Relaxed structures: amorphous SiO2/HfO2 with an oxide layer of 75% Ba and 25% Pa

Each slab has the added oxide between SiO2 below and HfO2 above. Learned potentials melted, quenched and relaxed it. DFT then relaxed only its middle, for up to 12 steps.

A slab (Ba6Hf24O107Pa2Si24), relaxed in r2SCAN:
163
Lattice="10.5 0 0 0 10.5 0 0 0 30" pbc="T T F"
O 4.016 4.548 5.47
O 9.2 5.596 5.541
O 1.372 5.433 5.589
O 3.246 7.139 5.649
O 5.059 8.904 5.55
O 6.581 5.103 5.676
O 7.426 7.683 5.715
O 5.934 2.507 5.833
O 7.062 10.428 5.787
O 8.515 2.015 5.936
O 2.529 9.743 5.928
O 0.161 3.307 6.109
Si 5.436 4.038 6.141
Si 2.9 5.617 6.057
Si 7.759 6.128 6.124
O 0.315 0.647 6.239
Si 3.629 8.592 6.221
Si 6.535 8.962 6.216
Si 0.003 4.905 6.262
Si 7.073 1.446 6.367
Si 9.963 1.967 6.639
Si 1.467 10.311 7.012
O 2.956 5.472 7.682
O 7.894 6.068 7.735
O 0.84 8.974 7.731
O 5.168 4.098 7.756
O 10.377 5.223 7.861
O 3.792 8.636 7.857
O 6.391 8.9 7.855
O 7.075 1.338 7.985
O 2.117 0.875 8.086
O 5.305 6.587 8.216
O 9.82 1.981 8.259
Si 4.356 5.309 8.48
O 4.625 1.343 8.565
Si 5.158 8.145 8.598
O 9.012 10.051 8.618
Si 9.157 5.873 8.714
Si 8.535 1.098 8.786
O 9.608 7.439 8.948
Si 10.173 8.913 8.911
Si 3.094 1.555 9.123
O 2.696 3.031 9.557
Si 4.884 0.221 9.885
O 5.042 9.018 9.972
O 4.185 5.17 10.058
O 8.833 5.207 10.117
O 8.282 1.607 10.304
O 3.352 0.52 10.423
O 0.203 9.201 10.427
Si 3.358 3.937 10.832
O 6.06 0.555 10.912
Ba 6.826 3.935 11.326
Si 7.6 0.713 11.492
O 8.262 9.722 11.464
O 4.448 3.065 11.567
O 2.122 4.441 11.673
Si 9.93 9.703 11.783
O 10.335 0.623 12.247
Ba 0.29 5.775 12.407
Ba 1.942 1.818 12.649
Ba 5.839 8.609 12.827
O 7.429 1.492 12.86
O 10.14 8.533 12.921
O 6.225 5.93 13.345
O 8.457 4.417 13.482
O 3.681 7.199 13.848
O 8.51 6.978 13.939
O 0.291 3.206 14.056
Si 7.608 5.645 14.181
O 8.147 9.652 14.234
Si 9.179 8.43 14.273
O 5.413 0.109 14.479
Si 9.433 3.64 14.678
O 3.226 1.893 14.789
Hf 7.386 0.905 14.92
O 2 9.144 15.048
Si 2.651 7.65 15.074
Hf 5.091 6.355 15.196
O 8.454 2.545 15.333
O 1.559 6.469 15.266
Si 4.488 1.164 15.375
O 6.244 7.924 15.451
O 9.686 4.918 15.618
O 7.015 5.254 15.629
O 5.75 2.249 15.665
O 9.97 8.331 15.658
O 3.806 7.699 16.263
Ba 2.286 3.75 16.363
O 4.659 4.934 16.456
O 4.072 0.271 16.666
Hf 5.393 9.236 16.719
O 6.996 0.105 16.755
Hf 10.395 6.394 16.799
Pa 0.836 9.795 16.809
O 9.765 0.46 16.895
Hf 6.298 3.702 16.967
O 1.1 7.907 17.747
O 0.826 5.086 17.918
O 8.932 6.9 17.917
O 7.808 3.21 18.249
O 4.942 3.235 18.32
Hf 8.15 0.574 18.548
O 5.108 8.614 18.493
O 1.512 2.65 18.693
O 8.247 9.243 18.831
O 1.572 10.053 18.832
O 6.266 0.759 19.566
O 9.816 0.899 19.645
O 7.254 5.803 19.689
Hf 8.477 7.472 19.775
Hf 1.536 8.101 19.795
Hf 1.073 4.645 19.862
O 2.21 6.263 19.88
Hf 8.307 4.201 20.042
O 3.631 0.77 20.113
Pa 1.275 1.314 20.148
Hf 4.858 2.373 20.056
O 9.827 5.636 20.1
Ba 4.787 6.132 20.061
Hf 5.074 9.688 20.171
O 10.243 8.296 20.603
O 10.268 3.202 20.671
O 3.085 3.336 20.655
O 6.58 3.29 20.716
O 6.576 8.376 20.707
O 3.302 8.586 20.651
O 1.407 4.674 22.302
O 4.909 4.675 22.301
O 8.407 4.674 22.3
O 1.406 9.926 22.313
O 4.908 9.925 22.311
O 8.405 9.925 22.316
O 1.407 2.145 22.5
O 4.904 2.146 22.502
O 8.405 2.147 22.502
O 1.407 7.4 22.506
O 4.905 7.398 22.505
O 8.407 7.399 22.506
Hf 3.156 3.259 22.785
Hf 6.655 3.261 22.783
Hf 10.157 3.26 22.783
Hf 3.157 8.512 22.796
Hf 6.656 8.513 22.797
Hf 10.157 8.513 22.798
Hf 1.406 0.676 23.895
Hf 4.906 0.674 23.895
Hf 8.405 0.678 23.897
Hf 1.406 5.921 23.888
Hf 4.905 5.921 23.888
Hf 8.405 5.92 23.888
O 3.154 1.82 24.316
O 6.654 1.822 24.314
O 10.156 1.822 24.312
O 3.157 4.625 24.258
O 6.659 4.626 24.258
O 10.156 4.625 24.258
O 3.155 7.066 24.318
O 6.654 7.066 24.316
O 10.156 7.066 24.317
O 3.16 9.878 24.27
O 6.654 9.879 24.272
O 10.157 9.88 24.273

A slab (Ba6Hf24O107Pa2Si24), relaxed in r2SCAN:
163
Lattice="10.5 0 0 0 10.5 0 0 0 30" pbc="T T F"
O 6.726 3.791 5.293
O 4.233 2.712 5.362
O 1.91 1.123 5.752
O 9.252 4.657 5.789
Si 5.255 3.833 5.978
O 4.84 5.424 5.956
O 0.233 6.815 6.106
O 0.331 9.541 6.128
Si 3.357 1.663 6.279
Si 7.985 3.82 6.32
O 4.16 0.255 6.506
O 8.288 2.269 6.639
O 8.543 8.26 6.581
Si 10.364 5.351 6.744
Si 10.164 8.204 6.741
Si 1.011 0.326 6.853
O 1.026 4.237 6.887
O 6.202 9.382 6.98
O 4.175 7.852 7.112
Si 4.406 6.244 7.322
Si 4.647 9.438 7.359
O 10.489 1.35 7.559
O 2.946 2.609 7.56
O 5.408 3.419 7.574
Si 7.622 9.087 7.634
O 7.623 4.59 7.711
O 3.037 5.492 7.713
Si 8.918 1.454 7.877
Si 2.288 4.052 7.888
O 8.337 10.475 7.971
O 1.908 10.267 8.078
O 9.9 5.67 8.276
O 10.433 8.205 8.355
O 5.475 5.844 8.531
Si 6.268 4.406 8.564
O 4.267 9.809 8.901
O 7.386 8.302 9.019
O 8.599 2.178 9.275
Si 10.288 6.881 9.282
O 1.954 3.855 9.446
Si 2.676 9.578 9.359
O 2.38 8.064 9.692
O 6.689 3.865 10.029
O 0.687 6.08 10.391
Si 8.138 3.144 10.451
O 9.256 7.554 10.454
Si 7.847 8.438 10.6
O 9.219 4.273 10.757
Ba 4.441 6.922 10.784
O 2.506 10.304 10.804
Si 2.512 3.746 10.967
O 8.178 10.007 11.087
O 3.814 4.592 11.273
O 2.96 2.241 11.409
Si 10.456 5.041 11.478
O 6.705 7.889 11.542
O 7.88 2.196 11.719
O 1.173 4.022 11.874
Si 2.399 0.853 12.029
Si 7.79 0.622 12.253
O 0.784 0.879 12.355
Ba 0.927 8.068 12.377
O 10.054 5.809 12.784
O 6.368 0.572 12.933
Ba 5.079 3.104 13.192
O 3.336 7.09 13.239
O 3.25 0.506 13.335
O 8.94 0.471 13.41
Ba 5.159 9.012 13.565
Si 10.468 0.824 13.79
O 5.63 5.954 14.055
Si 3.98 6.132 14.397
O 0.606 9.954 14.502
O 3.282 4.683 14.591
O 0.221 2.074 14.738
Ba 0.649 4.782 14.82
O 0.555 7.358 14.822
O 7.246 8.14 15.168
Si 0.556 8.705 15.616
O 6.406 4.064 15.742
O 4.26 6.991 15.812
Ba 2.441 1.161 15.857
Pa 6.782 6.266 15.949
O 7.341 1.581 16.307
O 1.985 8.896 16.438
O 5.16 9.361 16.379
O 4.783 1.971 16.488
Si 6.219 2.721 16.611
O 9.774 9.022 16.55
Pa 7.179 9.867 16.608
O 8.682 5.62 16.689
Hf 3.62 8.353 17.38
O 7.574 8.13 17.86
O 5.73 6.457 18.032
O 3.35 0.007 18.132
O 2.94 6.459 18.071
O 5.968 3.299 18.199
O 0.541 3.382 18.22
O 8.575 0.04 18.334
O 6.056 0.192 18.353
O 8.548 3.314 18.382
O 3.344 3.375 18.369
Hf 9.664 5.052 18.435
O 0.138 6.924 18.405
O 0.563 0.04 18.461
Hf 9.784 8.802 18.614
Hf 4.49 1.59 18.662
Hf 4.304 5.102 18.736
Hf 9.737 1.719 18.807
O 2.964 8.483 19.458
O 8.169 5.431 19.705
Hf 6.912 7.134 19.721
Hf 1.728 6.838 19.786
Hf 2.034 10.291 19.798
Hf 1.857 3.394 19.864
Hf 7.165 3.455 19.89
Hf 7.183 10.381 19.962
O 2.986 1.599 20.093
O 8.377 8.631 20.114
O 8.277 1.68 20.232
O 0.431 5.085 20.229
O 2.968 5.17 20.224
O 5.728 1.783 20.326
O 5.694 5.124 20.28
O 0.586 8.678 20.293
O 5.795 8.708 20.318
O 0.459 1.823 20.359
O 1.641 3.445 21.973
O 6.891 3.447 21.973
O 1.639 6.935 21.975
O 6.89 6.937 21.975
O 1.637 10.436 21.971
O 6.887 10.441 21.969
O 4.364 3.438 22.173
O 9.612 3.439 22.167
O 4.361 6.935 22.174
O 9.611 6.938 22.171
O 4.359 10.433 22.167
O 9.61 10.439 22.161
Hf 0.225 1.689 22.453
Hf 5.473 1.685 22.455
Hf 0.228 5.188 22.457
Hf 5.478 5.187 22.461
Hf 0.224 8.688 22.454
Hf 5.473 8.685 22.457
Hf 2.889 3.435 23.56
Hf 8.139 3.437 23.557
Hf 2.888 6.933 23.562
Hf 8.139 6.938 23.56
Hf 2.886 10.431 23.558
Hf 8.138 10.437 23.553
O 1.591 1.689 23.927
O 6.842 1.691 23.926
O 1.594 5.188 23.935
O 6.845 5.19 23.936
O 1.591 8.685 23.93
O 6.843 8.692 23.928
O 4.031 1.68 23.98
O 9.283 1.685 23.978
O 4.037 5.183 23.987
O 9.287 5.186 23.98
O 4.032 8.685 23.985
O 9.284 8.691 23.979

A slab (Ba6Hf24O107Pa2Si24), relaxed in r2SCAN:
163
Lattice="10.5 0 0 0 10.5 0 0 0 30" pbc="T T F"
O 2.177 1.953 5.026
O 4.917 3.121 5.288
O 10.025 1.533 5.444
O 7.594 2.522 5.541
O 1.139 9.95 5.546
O 7.888 10.375 5.673
Si 1.027 1.058 5.804
Si 3.613 2.255 5.799
O 4.228 0.771 5.973
Si 8.544 1.323 6.089
Si 6.32 3.353 6.125
O 6.665 4.953 6.133
O 7.317 7.693 6.07
O 0.892 7.412 6.285
O 9.104 5.886 6.406
O 3.289 8.769 6.424
O 0.946 4.78 6.627
Si 1.653 8.799 6.593
Si 7.544 6.204 6.713
Si 7.343 9.203 6.673
Si 0.102 6.146 6.935
Si 4.272 9.977 6.943
O 3.107 3.1 7.099
O 5.803 9.532 7.065
O 1.308 1.248 7.41
O 6.145 2.661 7.604
Si 2.081 4.221 7.635
O 8.712 1.345 7.734
O 3.034 5.487 7.99
O 8.376 9.32 7.953
O 1.35 9.315 8.135
O 3.615 0.023 8.328
O 7.179 6.339 8.292
Si 2.012 0.276 8.521
O 10.498 6.438 8.514
O 5.285 4.546 8.835
Si 8.544 0.18 8.857
Si 6.033 3.145 9.164
O 1.514 3.859 9.15
Si 4.117 5.54 9.161
O 4.766 7.007 9.256
O 7.537 3.658 9.628
Si 6.362 6.951 9.558
O 7.157 0.379 9.71
O 9.859 0.01 9.829
O 2.089 0.852 10.03
O 6.627 8.466 10.002
Si 10.302 6.448 10.109
O 5.322 2.309 10.297
Si 1.95 4.562 10.607
O 3.504 5.091 10.595
O 9.242 5.333 10.597
O 9.888 7.939 10.604
Si 6.105 9.89 10.564
O 4.446 9.962 10.737
O 1.205 6.024 10.758
O 6.708 5.98 10.816
Si 7.749 4.711 10.864
Si 10.364 9.418 10.999
Si 2.874 10.474 11.215
O 1.469 9.436 11.37
Ba 10.068 2.434 11.63
O 1.722 3.65 11.85
O 6.685 10.02 12.083
O 7.691 3.894 12.221
O 9.475 9.997 12.265
O 3.069 0.625 12.629
Ba 5.234 2.147 12.782
Si 8.007 10.152 13.053
Ba 3.42 5.907 13.594
O 7.789 1.121 13.728
O 0.283 2.083 13.914
O 7.986 9.191 14.322
O 1.477 7.07 14.451
Ba 1.288 10.165 14.542
O 9.534 5.948 14.607
Ba 7.994 3.976 14.765
O 1.331 4.437 14.793
O 5.276 4.578 15.1
Si 0.56 5.907 15.088
Si 0.832 2.895 15.178
Hf 7.571 0.297 15.748
O 2.068 2.065 15.859
O 3.36 9.578 15.916
O 6.524 1.975 16.071
O 4.335 6.913 16.063
O 9.428 0.288 16.291
O 10.104 2.999 16.263
Ba 8.805 7.683 16.437
O 6.366 9.359 16.504
O 0.505 6.029 16.716
Pa 5.151 5.197 17.017
O 7.349 5.547 16.952
Pa 4.468 8.731 17.218
O 4.253 3.183 17.457
Hf 9.691 1.759 17.847
Hf 2.619 1.994 17.821
O 4.32 0.632 18.029
O 0.914 0.762 18.031
Hf 5.885 1.997 18.008
O 7.745 0.943 18.078
O 1.673 3.57 18.397
O 5.5 6.93 18.461
O 6.381 3.835 18.611
Hf 0.824 5.316 18.557
O 2.452 6.473 18.647
O 9.459 3.732 18.68
Hf 8.01 4.976 18.813
O 9.445 6.519 18.787
O 2.696 9.26 19.2
O 9.542 9.345 19.307
O 5.964 9.37 19.323
Hf 0.866 10.322 19.88
Hf 7.786 10.334 19.906
O 2.599 1.319 19.995
O 9.6 1.295 19.97
O 5.98 1.364 20.041
Hf 4.271 10.41 20.041
Hf 2.63 7.343 20.423
Hf 5.895 7.427 20.463
Hf 9.569 7.544 20.51
O 0.747 5.841 20.614
O 7.615 5.815 20.611
O 4.293 5.971 20.731
O 7.742 8.435 20.815
O 0.865 8.461 20.811
O 4.273 8.541 20.988
O 7.799 3.2 21.535
O 0.778 3.189 21.578
O 4.281 3.222 21.566
O 0.799 0.623 21.784
O 7.802 0.635 21.78
O 4.278 0.744 21.863
Hf 2.534 2.248 22
Hf 9.544 2.202 21.958
Hf 6.022 2.265 22.012
O 2.511 6.655 22.41
O 6.013 6.654 22.404
O 9.525 6.651 22.409
Hf 0.783 5.117 22.608
Hf 4.282 5.121 22.607
Hf 7.787 5.118 22.607
O 2.531 4.132 23.105
O 6.033 4.134 23.104
O 9.531 4.128 23.114
O 2.516 9.225 23.087
O 6.021 9.227 23.075
O 9.516 9.221 23.09
Hf 0.761 10.324 23.634
Hf 4.263 10.326 23.624
Hf 7.764 10.326 23.635
O 2.521 1.162 23.789
O 6.02 1.162 23.791
O 9.522 1.158 23.807
Hf 2.518 7.557 24.215
Hf 6.019 7.562 24.21
Hf 9.522 7.554 24.217
O 4.272 6.307 24.348
O 7.772 6.309 24.345
O 0.773 6.303 24.354
O 0.768 8.744 24.935
O 4.274 8.748 24.927
O 7.762 8.747 24.936

A slab (Ba6Hf24O107Pa2Si24), relaxed in r2SCAN:
163
Lattice="10.5 0 0 0 10.5 0 0 0 30" pbc="T T F"
O 7.251 0.693 5.388
O 0.292 7.362 5.419
O 4.544 0.043 5.472
O 1.915 9.595 5.544
O 9.718 9.804 5.504
O 3.735 7.748 5.613
O 0.119 4.393 5.837
O 5.562 2.706 5.862
Si 5.759 1.071 6.025
Si 0.486 8.895 5.988
Si 3.477 9.357 5.994
Si 8.717 0.44 6.12
O 9.642 1.796 6.118
O 4.323 5.068 6.118
Si 0.344 5.976 6.315
Si 3.5 6.407 6.575
Si 5.507 4.121 6.734
Si 10.071 3.192 6.831
O 1.92 6.02 6.793
O 6.832 5.11 6.865
O 9.479 6.137 7.245
O 5.866 0.78 7.621
O 8.721 3.647 7.596
O 0.529 8.757 7.623
O 3.595 9.379 7.622
O 8.28 10.356 7.591
Si 8.234 5.179 7.732
O 0.654 3.058 8.047
O 4.152 6.838 8.002
O 6.113 8.684 8.008
O 5.189 3.599 8.242
Si 6.819 10.139 8.275
Si 4.563 8.34 8.426
O 0.574 0.648 8.619
O 3.047 2.087 8.883
Si 1.424 2.02 8.986
Si 0.458 9.596 8.995
Si 3.854 3.536 9.206
O 2.697 4.613 9.291
O 7.891 5.446 9.289
O 9.639 8.983 9.762
O 7.044 10.49 9.86
O 4.433 8.53 10.015
O 1.68 9.225 9.989
O 1.091 2.327 10.562
O 4.636 3.642 10.656
O 9.324 1.047 10.925
Si 8.011 5.433 10.894
Si 7.884 0.312 11.208
Si 9.289 8.348 11.229
O 4.188 6.294 11.326
O 8.631 6.89 11.255
Ba 1.601 5.239 11.4
O 9.078 4.323 11.464
Si 4.346 7.944 11.534
Si 0.225 1.453 11.624
Si 4.987 4.883 11.626
O 6.585 5.189 11.623
Si 1.517 9.16 11.597
O 8.305 9.41 11.941
O 0.259 8.164 11.955
O 1.104 0.156 12.118
O 2.848 8.453 12.145
O 7.063 1.279 12.216
O 5.441 8.406 12.534
O 10.479 2.475 12.836
Si 9.512 3.8 13.001
O 4.277 4.4 12.999
Si 7.231 1.925 13.73
O 10.312 4.94 13.732
O 8.178 3.263 13.754
O 5.769 2.493 14.171
Si 4.72 3.79 14.456
Ba 5.168 9.916 14.495
O 7.696 0.763 14.712
O 5.522 4.98 15.193
O 3.559 3.155 15.314
Ba 8.629 6.147 15.597
O 3.834 8.213 15.804
O 9.548 8.498 15.801
O 6.686 8.296 16.021
Pa 5.098 6.838 16.632
Pa 8.313 9.87 16.587
Ba 1.493 3.67 16.723
Ba 1.402 8.082 16.85
O 10.069 0.383 17.241
Ba 6.201 3.11 17.168
O 6.737 0.514 17.319
O 10.417 5.697 17.271
O 3.318 5.822 17.291
O 6.717 5.707 17.384
O 5.04 7.061 18.95
O 1.578 1.75 18.983
O 4.906 1.782 19.047
O 8.402 9.632 18.972
O 8.459 1.675 19.148
O 8.439 4.412 19.134
O 1.58 4.455 19.143
O 1.51 6.984 19.129
O 8.517 6.966 19.098
O 1.602 9.703 19.086
O 5.041 4.491 19.176
O 4.907 9.78 19.194
Hf 10.277 0.578 19.286
Hf 10.224 5.774 19.297
Hf 6.691 0.525 19.445
Hf 3.246 5.783 19.401
Hf 6.829 5.793 19.474
Hf 3.241 0.557 19.574
Hf 8.527 8.372 20.622
Hf 1.489 3.139 20.664
Hf 8.509 3.1 20.658
Hf 4.975 3.155 20.691
Hf 1.485 8.373 20.658
Hf 5.008 8.391 20.652
O 10.295 2.002 20.8
O 3.298 7.271 20.837
O 6.689 2.018 20.86
O 6.735 7.278 20.88
O 10.254 7.265 20.858
O 3.229 1.989 20.975
O 10.223 9.797 20.985
O 3.26 4.536 21.1
O 6.755 4.53 21.129
O 10.26 4.515 21.056
O 6.773 9.786 21.083
O 3.22 9.793 21.15
O 1.5 3.394 22.778
O 5 3.392 22.776
O 8.497 3.395 22.779
O 1.502 8.645 22.775
O 4.999 8.641 22.777
O 8.497 8.644 22.774
O 1.5 0.671 22.971
O 4.999 0.668 22.971
O 8.499 0.67 22.97
O 1.499 5.919 22.969
O 4.999 5.917 22.971
O 8.498 5.919 22.97
Hf 3.248 4.803 23.259
Hf 6.748 4.803 23.262
Hf 10.248 4.805 23.262
Hf 3.249 10.054 23.262
Hf 6.749 10.054 23.261
Hf 10.249 10.057 23.258
Hf 1.501 2.139 24.362
Hf 5 2.138 24.36
Hf 8.499 2.139 24.361
Hf 1.5 7.39 24.358
Hf 5 7.387 24.36
Hf 8.499 7.39 24.358
O 3.25 3.43 24.733
O 6.747 3.43 24.734
O 10.249 3.433 24.735
O 3.248 8.68 24.734
O 6.75 8.681 24.733
O 10.248 8.683 24.727
O 3.249 0.989 24.788
O 6.75 0.989 24.787
O 10.249 0.991 24.786
O 3.248 6.239 24.784
O 6.749 6.239 24.787
O 10.249 6.242 24.786

A slab (Ba6Hf24O107Pa2Si24), relaxed in r2SCAN:
163
Lattice="10.5 0 0 0 10.5 0 0 0 30" pbc="T T F"
O 6.674 5.241 5.458
O 9.338 4.465 5.598
O 5.724 2.921 5.702
O 8.583 6.984 5.687
O 5.652 0.36 5.831
O 3.814 4.537 5.913
O 0.122 8.522 5.929
O 7.84 9.416 5.926
O 0.932 2.723 5.974
Si 8.158 5.497 6.087
O 5.369 8.294 6.078
O 1.144 0.239 6.172
Si 5.435 4.437 6.157
O 3.397 1.702 6.265
O 3.029 6.829 6.294
Si 9.041 8.372 6.344
Si 5.002 1.686 6.448
Si 6.322 9.556 6.492
Si 0.051 3.935 6.552
Si 1.845 1.586 6.675
O 1.177 5.092 6.774
O 2.973 9.179 6.819
Si 1.333 9.261 6.776
Si 2.759 5.348 6.876
Si 4.019 7.942 6.91
O 5.596 4.886 7.719
O 8.157 5.403 7.715
O 9.838 3.473 7.947
O 5.412 1.902 7.993
O 8.956 8.503 7.965
O 6.14 9.698 8.11
O 1.737 1.59 8.294
O 4.577 7.365 8.346
O 0.969 8.95 8.333
O 3.217 5.222 8.458
Si 8.679 4.283 8.765
Si 4.744 5.787 8.772
O 9.903 0.354 9.027
Si 9.995 9.21 8.978
O 7.448 3.324 9.223
Si 6.213 2.27 9.397
Si 0.783 1.173 9.519
Si 5.915 10.041 9.67
O 6.829 0.862 9.922
O 4.378 10.431 10.036
O 9.371 4.71 10.163
O 0.513 2.566 10.27
O 5.109 5.688 10.304
O 1.702 0.181 10.398
O 9.959 8.503 10.406
O 6.501 8.814 10.542
O 5.184 2.753 10.558
Ba 1.756 6.554 10.894
Si 3.093 10.076 11
Si 10.221 3.652 11.17
O 3.133 8.539 11.296
O 9.192 2.705 12.03
Si 5.099 5.803 11.966
Si 9.855 8.907 12.013
O 9.753 0.028 12.071
O 0.502 4.66 12.089
Si 6.777 8.403 12.082
Si 5.036 2.873 12.2
O 6.327 6.847 12.313
O 8.367 8.323 12.401
O 3.124 0.266 12.503
O 5.612 4.367 12.52
O 3.441 2.775 12.606
O 3.715 6.226 12.571
O 0.429 8.059 12.788
Si 9.817 1.445 12.878
O 5.923 1.825 13.047
O 0.91 1.766 13.081
O 6.094 9.389 13.128
Si 2.53 1.587 13.269
Ba 8.922 5.807 13.284
Ba 3.66 8.457 13.966
O 8.952 1.293 14.223
Pa 6.79 0.544 14.579
O 2.627 1.307 14.85
O 7.561 4.531 15.081
O 4.962 10.462 15.307
O 4.243 3.401 15.481
O 7.921 9.607 15.531
O 9.254 6.731 15.75
O 5.103 6.273 15.849
O 10.491 3.849 15.951
Hf 5.832 4.377 16.063
Ba 0.349 1.343 16.319
O 6.199 2.031 16.347
Hf 4.053 1.524 16.351
Hf 8.98 4.888 16.538
Ba 2.292 4.864 16.708
Hf 8.124 8.071 16.811
O 2.726 0.079 17.516
O 2.721 2.532 17.574
O 7.498 3.846 17.638
O 7.394 6.247 17.566
O 6.305 8.588 17.658
Hf 5.256 6.92 17.752
O 4.774 4.727 17.95
O 3.404 7.563 18.151
O 9.312 8.581 18.203
Hf 6.555 2.272 18.44
O 4.878 1.198 18.478
O 9.673 5.045 18.516
O 8.001 1.084 18.851
O 0.564 1.59 18.992
Pa 2.76 1.148 19.236
O 2.073 4.569 19.373
Hf 7.572 5.202 19.402
O 5.928 6.326 19.665
O 1.066 9.43 19.78
O 6.267 3.657 19.907
Hf 2.609 8.083 19.879
Hf 4.288 4.664 19.971
Hf 9.972 8.289 20.04
Hf 9.544 1.304 20.103
Hf 0.333 4.929 20.108
O 0.923 6.855 20.09
Ba 6.214 9.468 20.105
O 3.583 2.838 20.547
O 9.139 3.199 20.545
O 8.811 6.462 20.548
O 3.594 9.811 20.466
O 3.538 6.45 20.654
O 8.863 9.916 20.659
O 4.95 1.22 22.221
O 10.202 1.228 22.225
O 4.945 4.723 22.216
O 10.196 4.737 22.222
O 4.952 8.218 22.224
O 10.204 8.242 22.233
O 2.421 1.226 22.417
O 7.671 1.227 22.421
O 2.415 4.726 22.409
O 7.668 4.732 22.415
O 2.422 8.229 22.42
O 7.674 8.231 22.427
Hf 3.532 2.977 22.698
Hf 8.781 2.981 22.702
Hf 3.535 6.475 22.699
Hf 8.786 6.481 22.712
Hf 3.537 9.976 22.704
Hf 8.79 9.981 22.716
Hf 0.948 1.23 23.81
Hf 6.197 1.224 23.808
Hf 0.947 4.729 23.805
Hf 6.193 4.725 23.804
Hf 0.953 8.231 23.815
Hf 6.199 8.223 23.812
O 2.091 2.98 24.227
O 4.896 2.976 24.174
O 7.338 2.977 24.227
O 10.147 2.988 24.176
O 2.097 6.475 24.226
O 4.9 6.468 24.177
O 7.343 6.474 24.236
O 10.155 6.485 24.185
O 2.097 9.981 24.233
O 4.902 9.973 24.182
O 7.343 9.977 24.238
O 10.153 9.989 24.196

A slab (Ba6Hf24O107Pa2Si24), relaxed in r2SCAN:
163
Lattice="10.5 0 0 0 10.5 0 0 0 29" pbc="T T F"
O 9.456 5.36 5.032
O 4.896 7.964 5.028
O 6.75 5.894 5.054
O 4.37 0.25 5.329
O 0.571 7.324 5.329
O 1.628 4.806 5.415
O 2.514 9.02 5.43
O 4.18 5.397 5.486
Si 5.356 6.507 5.647
O 6.089 2.103 5.795
O 3.513 2.834 5.773
Si 0.357 5.767 5.768
Si 4.083 9.208 5.752
O 0.042 10.028 5.782
Si 8.049 5.33 5.859
Si 1.043 8.726 5.989
Si 4.574 1.642 6.146
Si 3.06 4.377 6.087
O 7.927 3.803 6.367
O 8.487 1.21 6.564
Si 7.349 2.369 6.776
Si 9.803 0.37 6.986
O 8.207 6.273 7.179
O 5.62 6.753 7.23
O 4.476 9.098 7.333
O 0.142 5.611 7.388
O 1.114 8.47 7.581
O 0.369 1.413 7.691
O 2.906 4.525 7.71
O 4.504 1.344 7.751
O 9.441 9.755 8.115
Si 4.758 7.742 8.167
O 6.78 2.412 8.312
Si 9.351 6.058 8.293
O 3.315 7.041 8.334
Si 0.017 8.71 8.739
Si 3.251 5.539 8.939
Si 5.504 1.574 8.981
O 8.79 4.805 9.149
O 9.642 7.398 9.162
Si 0.628 1.843 9.302
O 5.983 0.121 9.538
O 0.787 3.432 9.53
O 5.547 8.063 9.516
O 4.705 5.199 9.685
O 1.934 1.01 9.788
O 1.936 5.691 9.848
O 0.783 9.169 10.08
O 4.615 2.153 10.223
Si 5.137 9.44 10.27
O 3.533 9.585 10.275
O 10.009 1.423 10.42
Si 1.04 4.614 10.643
Si 2.03 10.124 10.634
Si 8.645 4.732 10.763
Si 5.666 5.197 11.057
O 7.309 5.702 11.055
O 10.126 5.317 11.179
O 8.567 3.279 11.463
O 6.086 3.666 11.473
O 5.762 9.204 11.726
Si 4.997 2.506 11.781
Si 9.41 1.918 11.886
O 1.897 4.15 11.877
Ba 8.612 8.707 11.863
O 4.823 5.807 12.239
O 1.819 10.182 12.222
O 2.498 7.067 12.434
O 8.682 0.651 12.481
O 5.664 1.216 12.514
O 4.04 3.173 12.887
O 10.378 2.431 13.147
Si 5.617 10.139 13.064
Hf 2.983 5.217 13.207
O 10.366 8.322 13.789
Pa 2.023 8.45 13.821
O 4.214 9.947 13.83
O 6.911 9.771 13.919
Ba 2.501 1.575 14.172
Ba 6.616 4.08 14.367
Si 10.495 3.462 14.484
O 1.53 3.978 14.48
O 9.295 4.527 14.556
O 4.383 5.423 14.768
O 1.94 6.433 14.797
Ba 9.256 10.446 15.072
O 1.458 9.776 15.402
O 10.378 2.413 15.804
Ba 9.855 6.607 15.935
O 3.446 8.173 15.993
Ba 5.848 0.137 16.106
O 6.948 2.643 16.393
Pa 3.365 6.026 16.45
O 3.377 0.987 16.665
O 7.47 8.668 16.691
O 3.672 3.983 16.856
Hf 2.688 9.707 17.078
O 1.505 6.337 17.702
O 0.99 0.416 17.833
Hf 10.38 2.206 17.849
O 5.114 6.379 17.913
O 8.593 0.935 18.021
O 8.215 6.439 18.019
O 4.741 9.376 18.14
Hf 3.38 2.569 18.175
Hf 6.656 7.769 18.175
O 5.325 1.604 18.348
Hf 7.186 2.525 18.309
O 1.485 3.028 18.446
O 9.061 3.62 18.567
O 2.172 8.813 18.894
O 6.681 4.169 19.354
Hf 1.467 7.028 19.508
Hf 5.2 0.098 19.646
O 3.966 3.724 19.641
Hf 8.444 5.323 19.61
O 6.93 9.245 19.555
Hf 4.996 5.326 19.731
O 10.213 9.111 19.808
Hf 8.618 10.332 19.764
Hf 1.27 10.433 19.766
O 3.236 0.85 19.938
O 10.233 1.266 20.127
O 6.962 1.242 20.188
O 10.198 6.328 20.162
O 3.281 6.534 20.179
O 6.761 6.561 20.184
O 1.525 0.036 21.828
O 5.035 0.036 21.829
O 8.525 0.035 21.832
O 1.525 5.287 21.828
O 5.032 5.287 21.83
O 8.525 5.284 21.832
O 1.524 2.56 22.021
O 5.027 2.561 22.023
O 8.524 2.559 22.028
O 1.526 7.811 22.02
O 5.029 7.811 22.024
O 8.527 7.81 22.026
Hf 3.276 1.447 22.312
Hf 6.775 1.444 22.317
Hf 10.274 1.445 22.315
Hf 3.277 6.697 22.312
Hf 6.778 6.694 22.316
Hf 10.275 6.696 22.314
Hf 1.526 4.031 23.41
Hf 5.027 4.031 23.412
Hf 8.525 4.03 23.415
Hf 1.528 9.281 23.41
Hf 5.03 9.281 23.413
Hf 8.528 9.28 23.415
O 3.278 0.073 23.78
O 6.777 0.071 23.791
O 10.276 0.073 23.787
O 3.274 2.883 23.836
O 6.773 2.88 23.842
O 10.277 2.882 23.839
O 3.275 5.323 23.782
O 6.776 5.321 23.789
O 10.274 5.323 23.786
O 3.277 8.133 23.837
O 6.778 8.13 23.841
O 10.279 8.132 23.838
